Relaxed structures: Sr0.5Pb0.5Zr0.75Hf0.25O3/YInO3 on YInO3(001)

Each layer is strained to the substrate's lattice, and an alloy is one ordered cell. In a superlattice, the layers' middles were held while the interfaces relaxed.

Bulk Sr0.5Pb0.5Zr0.75Hf0.25O3, strained in its (001) plane, started from a⁻a⁻c⁺ tilts (Sr0.5Pb0.5Zr0.75Hf0.25O3), relaxed in r2SCAN:
{"group": "P-1", "cell": {"a": 5.676, "b": 5.676, "c": 8.414, "alpha": 90.01, "beta": 90.01, "gamma": 90.0}, "sites": [["Hf", "1h", 0.5, 0.5, 0.5], ["O", "2i", 0.0163, 0.9445, 0.75], ["O", "2i", 0.1943, 0.3063, 0.978], ["O", "2i", 0.1983, 0.3038, 0.5221], ["O", "2i", 0.296, 0.7939, 0.4644], ["O", "2i", 0.2988, 0.7985, 0.0356], ["O", "2i", 0.4962, 0.4426, 0.2513], ["Pb", "2i", 0.4816, 0.9961, 0.7493], ["Sr", "2i", 0.0241, 0.505, 0.2509], ["Zr", "1a", 0, 0, 0], ["Zr", "1b", 0, 0, 0.5], ["Zr", "1e", 0.5, 0.5, 0]]}

Bulk Sr0.5Pb0.5Zr0.75Hf0.25O3, strained in its (001) plane, started from a⁻a⁻c⁻ tilts (Sr0.5Pb0.5Zr0.75Hf0.25O3), relaxed in r2SCAN:
{"group": "P-1", "cell": {"a": 5.676, "b": 5.676, "c": 8.443, "alpha": 90.25, "beta": 90.28, "gamma": 90.0}, "sites": [["Hf", "1h", 0.5, 0.5, 0.5], ["O", "2i", 0.0274, 0.9665, 0.2498], ["O", "2i", 0.1914, 0.3088, 0.0001], ["O", "2i", 0.2009, 0.6992, 0.5255], ["O", "2i", 0.3089, 0.1928, 0.4999], ["O", "2i", 0.3114, 0.8112, 0.979], ["O", "2i", 0.4671, 0.5265, 0.2511], ["Pb", "2i", 0.0136, 0.5133, 0.2479], ["Sr", "2i", 0.4974, 0.9976, 0.2538], ["Zr", "1a", 0, 0, 0], ["Zr", "1b", 0, 0, 0.5], ["Zr", "1e", 0.5, 0.5, 0]]}

A superlattice of the two layers (3 Hf, 13 In, 72 O, 6 Pb, 5 Sr, 13 Y and 8 Zr atoms), relaxed in r2SCAN:
120
Lattice="5.676 0 0 0 5.676 0 -0.1153 -0.1015 49.4664" pbc="T T T"
O 3.787 0.899 0.243
O 4.776 3.774 0.171
Pb 0.082 2.924 2.126
O 2.537 2.985 2.134
O 0.235 5.5 2.096
Sr 2.791 5.634 2.229
O 4.468 1.643 3.998
Hf 2.804 2.81 4.215
O 3.929 4.527 4.204
Zr 5.656 5.66 4.233
O 1.718 1.076 4.286
O 1.13 3.967 4.475
O 5.467 0.151 6.34
O 3.005 2.674 6.329
Sr 2.829 5.65 6.304
Pb 5.56 2.739 6.361
O 1.727 4.568 8.266
O 1.044 1.716 8.444
Zr 2.796 2.801 8.443
O 4.548 3.886 8.443
Zr 5.634 5.639 8.443
O 3.866 1.034 8.62
Pb 0.025 2.868 10.537
O 2.599 2.942 10.563
O 0.103 5.44 10.552
Sr 2.771 5.616 10.586
O 4.474 1.653 12.45
O 1.691 1.039 12.664
Hf 2.775 2.783 12.665
O 3.86 4.526 12.665
Zr 5.613 5.621 12.665
O 1.077 3.912 12.88
Sr 2.78 5.625 14.744
O 5.447 0.125 14.777
O 2.951 2.623 14.767
Pb 5.526 2.698 14.793
O 1.676 4.531 16.707
O 0.999 1.672 16.878
Zr 2.744 2.766 16.882
O 4.492 3.853 16.878
Zr 5.584 5.6 16.883
O 3.818 0.999 17.066
Pb -0.043 2.816 18.949
O 2.53 2.894 19.002
O 0.044 5.402 18.995
Sr 2.716 5.599 19.039
O 4.322 1.531 20.703
Hf 2.703 2.749 21.103
Zr 5.536 5.573 21.108
O 0.963 3.827 21.216
O 3.693 4.521 21.234
O 1.627 0.936 21.27
Y 2.879 0.103 23.103
O 5.115 0.147 23.149
O 2.986 2.352 23.134
Pb 5.464 2.729 23.33
O 1.846 4.658 24.649
O 0.822 1.806 25.065
In 2.665 2.748 25.28
In 0.016 5.535 25.274
O 3.848 1.016 25.716
O 4.472 3.865 25.708
Y 5.479 2.393 27.185
Y 2.896 5.284 27.192
O 0.737 0.268 27.294
O 1.934 3.192 27.276
O 3.871 1.051 28.595
O 4.464 3.887 28.579
In 2.754 2.768 29.266
In 5.578 5.584 29.274
O 1.019 1.641 29.886
O 1.622 4.468 29.926
Y 2.612 0.238 31.302
O 3.555 2.349 31.284
Y 0.022 3.073 31.29
O 4.748 5.185 31.283
O 0.965 1.654 32.723
O 1.643 4.492 32.723
In 2.723 2.737 33.314
In 5.561 5.575 33.314
O 3.803 0.981 33.905
O 4.481 3.819 33.905
O 0.691 0.29 35.333
Y 5.459 2.407 35.333
O 1.917 3.128 35.333
Y 2.824 5.245 35.333
O 3.803 0.981 36.761
O 4.481 3.819 36.761
In 2.723 2.737 37.352
In 5.561 5.575 37.352
O 0.965 1.654 37.943
O 1.643 4.492 37.943
Y 2.621 0.228 39.371
O 3.529 2.345 39.371
Y -0.014 3.066 39.371
O 4.755 5.183 39.371
O 0.963 1.657 40.801
O 1.639 4.488 40.794
In 2.717 2.737 41.392
In 5.57 5.575 41.39
O 3.811 0.985 41.967
O 4.466 3.833 41.991
O 0.724 0.298 43.407
Y 5.441 2.405 43.403
O 1.909 3.133 43.419
Y 2.86 5.243 43.406
O 3.861 1.004 44.792
O 4.484 3.831 44.837
In 2.718 2.723 45.424
In -0.076 5.567 45.416
O 1.01 1.604 46.1
O 1.637 4.459 46.086
O 3.511 2.355 47.407
Y 2.618 0.227 47.522
Y -0.015 3.057 47.49
O 4.817 5.235 47.454
O 1.542 4.427 48.94
O 0.997 1.522 48.951
Zr 5.458 -0.088 49.461
In 2.781 2.752 49.451
